Relaxed structures: R-3 NiTiO3(0001) on R-3 MgTiO3(0001)

1 cell of NiTiO3(0001) on 1 of MgTiO3(0001), with [11-20] along [1-210]; the film is strained by +0.5% and +0.5% in the plane and −0.3% along its normal. The learned potential PET-MAD placed the film on the substrate, for up to three pairs of terminations. DFT then relaxed up to 6 Å on each side of the interface, with the rest of the substrate held and the rest of the film rigid, and the same atoms of each slab alone.

The interface (8 Mg, 8 Ni, 48 O and 16 Ti atoms), relaxed in r2SCAN+rVV10:
80
Lattice="5.0446 0 0 -2.5223 4.3688 0 0 0 50.4" pbc="T T F"
Mg 2.52 4.367 7.676
O 1.862 0.048 8.006
O 4.069 1.589 8.005
O 1.63 2.729 8.008
Ti -0.003 2.912 8.83
Ti 2.519 1.456 9.339
O 0.848 1.59 10.204
O -1.569 2.838 10.203
O 0.72 4.308 10.203
Mg 0 0.001 11.154
Mg 0 2.913 11.696
O 1.538 0.084 12.62
O 4.203 1.29 12.62
O 1.826 2.995 12.62
Ti 2.522 1.456 13.422
Ti 0 0 14.036
O 3.364 0.166 14.838
O 0.984 1.372 14.838
O 3.219 2.83 14.838
Mg 0 2.913 15.734
Mg 2.522 1.456 16.325
O -0.697 1.538 17.221
O 1.538 2.996 17.221
O -0.842 4.203 17.221
Ti 0 0 18.024
Ti 0 2.913 18.637
O 0.697 1.374 19.439
O -1.68 3.078 19.439
O 0.984 4.285 19.439
Mg 2.523 1.457 20.343
Mg 0.001 0.001 20.935
O 1.83 0.079 21.838
O 4.064 1.546 21.838
O 1.677 2.747 21.838
Ti 0.002 2.914 22.637
Ti 2.524 1.458 23.257
O 0.846 1.62 24.053
O -1.54 2.83 24.053
O 0.701 4.292 24.053
Mg 0.003 0.002 24.98
Ni 0.003 2.915 25.49
O 1.552 0.067 26.432
O 4.218 1.312 26.432
O 1.807 2.999 26.432
Ti 2.526 1.459 27.209
Ti 0.004 0.003 27.858
O 3.356 0.155 28.634
O 0.982 1.393 28.634
O 3.241 2.83 28.634
Ni 0.004 2.916 29.564
Ni 2.527 1.46 30.038
O -0.69 1.556 30.968
O 1.527 2.994 30.969
O -0.824 4.197 30.969
Ti 0.005 0.003 31.766
Ti 0.004 2.915 32.38
O 0.699 1.361 33.178
O -1.689 3.091 33.177
O 1.003 4.293 33.179
Ni 2.527 1.458 34.095
Ni 0.005 0.003 34.589
O 1.832 0.1 35.506
O 4.05 1.538 35.506
O 1.698 2.74 35.506
Ti 0.005 2.915 36.304
Ti 2.526 1.459 36.917
O 0.833 1.635 37.715
O -1.519 2.836 37.716
O 0.699 4.274 37.715
Ni 0.004 0.002 38.634
Ni 0.004 2.915 39.184
O 1.572 0.081 40.13
O 4.201 1.323 40.132
O 1.81 2.977 40.13
Ti 2.527 1.46 40.997
Ti 0.004 0.004 41.502
O 3.416 0.184 42.329
O 0.978 1.328 42.328
O 3.187 2.868 42.328
Ni 0.004 2.915 42.664

The strained slab of R-3 NiTiO3(0001) alone (8 Ni, 24 O and 8 Ti atoms), relaxed in r2SCAN+rVV10:
40
Lattice="5.0446 0 0 -2.5223 4.3688 0 0 0 30.24" pbc="T T F"
Ni 0.004 2.917 6.769
O 1.587 0.077 7.218
O 4.195 1.339 7.218
O 1.798 2.966 7.218
Ti 2.527 1.461 8.029
Ti 0.005 0.004 8.538
O 3.373 0.146 9.399
O 0.966 1.385 9.399
O 3.242 2.85 9.399
Ni 0.005 2.916 10.344
Ni 2.528 1.46 10.811
O -0.689 1.556 11.747
O 1.529 2.994 11.748
O -0.823 4.197 11.748
Ti 0.006 0.002 12.545
Ti 0.005 2.915 13.158
O 0.7 1.361 13.957
O -1.688 3.091 13.956
O 1.004 4.293 13.958
Ni 2.528 1.458 14.874
Ni 0.006 0.003 15.368
O 1.834 0.1 16.285
O 4.051 1.538 16.285
O 1.7 2.74 16.285
Ti 0.006 2.915 17.083
Ti 2.527 1.459 17.696
O 0.834 1.635 18.493
O -1.518 2.836 18.495
O 0.7 4.274 18.494
Ni 0.005 0.002 19.413
Ni 0.005 2.915 19.963
O 1.574 0.081 20.909
O 4.202 1.323 20.911
O 1.812 2.977 20.908
Ti 2.528 1.46 21.776
Ti 0.005 0.004 22.281
O 3.417 0.184 23.107
O 0.979 1.328 23.106
O 3.188 2.868 23.107
Ni 0.005 2.915 23.443
